Relaxed structures from a DFT study of the aqueous equilibrium [Ta(O2)(OH)3(H2O)2] + H2O2 ⇌ [Ta(O2)2(OH)(H2O)3] + H2O; ligand, in any protonation state: peroxide

They can include metastable forms and fragments. Learned potentials proposed many of the starting structures.

A dissolved species (7 H, 8 O and 1 Ta atoms, singlet), relaxed in B3LYP-D4 in a continuum of water:
16
pbc="F F F"
Ta -0.074 -0.201 0.618
O -1.845 0.646 1.076
O -0.703 1.5 1.464
O 0.85 -0.868 2.245
O -0.318 -1.706 1.885
O 0.988 -1.182 -0.741
O -1.6 -1.452 -0.455
O 1.77 1.073 0.732
O -0.326 1.138 -1.223
H 1.849 -0.857 -1.039
H -2.388 -0.97 -0.759
H -1.23 -1.899 -1.236
H 1.818 1.777 0.063
H 2.617 0.597 0.685
H -1.109 1.715 -1.234
H -0.299 0.689 -2.084

A dissolved species (7 H, 8 O and 1 Ta atoms, singlet), relaxed in B3LYP-D4 in a continuum of water:
16
pbc="F F F"
Ta -0.001 0.292 0.584
O 1.336 -0.82 1.575
O -0.041 -1.296 1.824
O -0.915 1.485 1.876
O 0.441 1.976 1.538
O -0.72 1.099 -1.082
O 1.965 0.897 -0.307
O -2.105 -0.474 0.464
O 0.389 -1.377 -0.937
H -0.126 1.479 -1.745
H 1.993 1.791 -0.687
H 2.293 0.296 -0.999
H -2.202 -1.439 0.536
H -2.539 -0.213 -0.367
H 0.457 -2.279 -0.584
H -0.225 -1.418 -1.689

A dissolved species (7 H, 8 O and 1 Ta atoms, singlet), relaxed in B3LYP-D4 in a continuum of water:
16
pbc="F F F"
Ta -0.356 0.037 -0.553
O -0.088 0.085 -2.519
O -1.226 -0.784 -2.136
O -2.011 1.041 0.006
O -0.926 1.952 -0.417
O -1.669 -1.514 0.404
O 1.55 1.193 -0.8
O 0.126 0.451 1.651
O 0.886 -1.453 -0.131
H -2.207 -1.194 1.149
H -1.156 -2.27 0.74
H 1.924 1.563 0.019
H 2.276 0.72 -1.242
H 0.973 0.112 1.986
H 0.06 1.376 1.944
H 1.843 -1.313 -0.1

A dissolved species (7 H, 8 O and 1 Ta atoms, singlet), relaxed in B3LYP-D4 in a continuum of water:
16
pbc="F F F"
Ta -0.078 0.206 -0.746
O -1.817 1.147 -0.19
O -2.125 1.198 1.225
O -0.747 1.037 -2.407
O 0.541 0.345 -2.619
O 1.066 1.586 0.004
O -0.072 -0.38 1.468
O -0.839 -1.575 -0.908
O 1.85 -0.975 -0.609
H -1.954 2.133 1.442
H 1.678 1.51 0.749
H -0.265 -1.313 1.661
H -0.836 0.136 1.823
H -0.637 -2.381 -0.412
H 1.772 -1.944 -0.585
H 2.462 -0.729 0.105

A dissolved species (5 H, 7 O and 1 Ta atoms, singlet), relaxed in B3LYP-D4 in a continuum of water:
13
pbc="F F F"
Ta -0.538 -0.416 0.041
O 0.854 -1.79 0.438
O -0.305 -2.332 -0.331
O -1.509 1.046 -0.922
O -1.992 -0.324 -1.274
O 0.777 1.073 1.025
O 0.921 -0.007 -1.626
O -1.544 -0.426 1.665
H 0.342 1.761 1.56
H 1.46 1.517 0.493
H 1.854 -0.261 -1.528
H 0.899 0.853 -2.078
H -1.219 -0.694 2.538

A dissolved species (5 H, 7 O and 1 Ta atoms, singlet), relaxed in B3LYP-D4 in a continuum of water:
13
pbc="F F F"
Ta -0.086 -0.17 0.555
O 1.016 0.753 1.889
O -0.385 1.273 1.864
O -1.943 0.184 -0.191
O -1.445 -0.81 -1.148
O 0.416 1.502 -0.896
O -0.661 -1.711 1.534
O 1.469 -0.961 -0.32
H -1.31 -0.301 -1.974
H 0.933 1.289 -1.691
H -0.284 2.118 -1.169
H -0.098 -2.486 1.687
H 2.379 -0.68 -0.14

A dissolved species (5 H, 7 O and 1 Ta atoms, singlet), relaxed in B3LYP-D4 in a continuum of water:
13
pbc="F F F"
Ta 0.37 0.5 0.277
O -0.316 1.596 1.752
O -0.73 0.169 1.916
O 0.816 0.907 -1.626
O 0.751 2.124 -0.764
O 0.191 -1.632 -0.307
O -1.689 0.499 -0.633
O 2.09 0.034 0.963
H 0.571 -2.287 0.305
H -0.678 -1.974 -0.583
H -2.418 0.054 -0.171
H -1.796 0.326 -1.583
H 2.839 -0.315 0.455

A dissolved species (7 H, 8 O and 1 Ta atoms, singlet), relaxed in B3LYP-D4 in a continuum of water:
16
pbc="F F F"
Ta 0.686 -0.346 0.268
O 0.395 -0.954 -1.627
O -0.835 -0.749 -2.33
O 0.317 0.513 2.029
O -0.356 1.77 2.147
O 0.253 1.493 -0.349
O 2.598 -0.293 0.149
O 0.612 -2.095 1.077
O -1.59 -0.578 0.22
H -0.3 2.095 1.21
H -0.675 0.081 -2.819
H -2.065 0.165 0.628
H 3.139 0.457 -0.146
H -0.253 1.699 -1.149
H -1.848 -0.581 -0.728
H -0.08 -2.677 1.42

A dissolved species with 12 outer waters (31 H, 20 O and 1 Ta atoms, singlet), relaxed in B3LYP-D4 in a continuum of water:
52
pbc="F F F"
Ta -0.469 -0.24 1.259
O -2.371 0.273 1.736
O -1.41 1.313 2.14
O 0.504 -0.766 2.931
O -0.522 -1.756 2.544
O 0.912 -1.096 0.039
O -1.718 -1.786 0.215
O 1.093 1.285 1.385
O -0.964 0.799 -0.599
H 1.841 -0.799 0.158
H -2.134 -1.443 -0.593
H -1.197 -2.589 -0.052
H 0.959 2.139 0.854
H 2 0.954 1.155
H -1.781 1.333 -0.844
H -0.477 0.564 -1.422
O 4.819 -1.435 2.18
H 5.341 -2.098 1.703
H 4.031 -1.929 2.539
O 1.629 -4.789 1.749
H 1.128 -4.445 0.971
H 2.344 -5.322 1.371
O -3.427 2.075 -4.009
H -3.517 1.16 -4.318
H -2.642 2.409 -4.472
O -3.05 2.221 -1.283
H -3.793 1.767 -0.815
H -3.222 2.159 -2.252
O 0.21 -3.607 -0.312
H 0.335 -3.946 -1.211
H 0.667 -2.719 -0.282
O -1.862 3.693 0.781
H -1.745 2.864 1.304
H -2.34 3.385 -0.016
O 2.586 -2.579 3.145
H 1.884 -1.895 3.042
H 2.262 -3.359 2.636
O -4.685 0.932 0.454
H -3.856 0.69 0.939
H -5.067 0.087 0.173
O 0.793 3.501 0.039
H -0.166 3.674 0.201
H 0.873 3.239 -0.909
O 0.748 -0.119 -2.489
H 0.908 -0.666 -1.68
H 0.405 -0.72 -3.167
O 3.356 0.112 0.543
H 3.979 -0.419 1.109
H 3.886 0.518 -0.158
O 1.227 2.657 -2.571
H 1.081 1.688 -2.618
H 0.613 3.033 -3.22

A dissolved species with 12 outer waters (31 H, 20 O and 1 Ta atoms, singlet), relaxed in B3LYP-D4 in a continuum of water:
52
pbc="F F F"
Ta -0.429 0.31 1.244
O -2.245 1.149 1.592
O -1.152 2.095 1.857
O 0.578 0.048 2.965
O -0.61 -0.822 2.878
O 0.809 -0.959 0.265
O -1.872 -1.228 0.56
O 1.28 1.635 0.967
O -0.863 1.083 -0.802
H 1.765 -0.745 0.329
H -2.476 -0.918 -0.166
H -1.468 -2.087 0.274
H 1.193 2.412 0.333
H 2.139 1.173 0.761
H -1.762 0.796 -1.131
H -0.225 0.773 -1.49
O 2.447 -1.97 3.371
H 1.891 -1.171 3.216
H 1.83 -2.702 3.153
O 3.394 0.176 0.331
H 3.627 0.123 -0.626
H 3.945 -0.481 0.825
O 0.135 -3.511 2.786
H -0.195 -2.585 2.843
H 0.04 -3.72 1.836
O 0.925 -0.266 -2.365
H 0.887 -0.754 -1.506
H 0.504 -0.844 -3.02
O 4.674 -1.677 1.862
H 4.849 -2.497 1.375
H 3.869 -1.868 2.413
O 1.075 3.735 -0.622
H 1.074 3.467 -1.554
H 0.141 4.008 -0.43
O -1.462 4.254 0.229
H -1.417 3.453 0.811
H -2.138 4.045 -0.433
O 3.672 0.076 -2.407
H 3.902 0.936 -2.789
H 2.697 -0.009 -2.528
O -0.285 -3.351 -0.023
H 0.331 -2.572 -0.048
H -0.23 -3.778 -0.891
O -3.248 0.055 -1.35
H -3.853 0.734 -0.97
H -3.581 -0.195 -2.246
O -4.385 2.029 0.164
H -3.581 1.83 0.705
H -4.226 2.908 -0.211
O -4.163 -0.642 -3.834
H -3.575 -0.349 -4.548
H -4.231 -1.603 -3.954
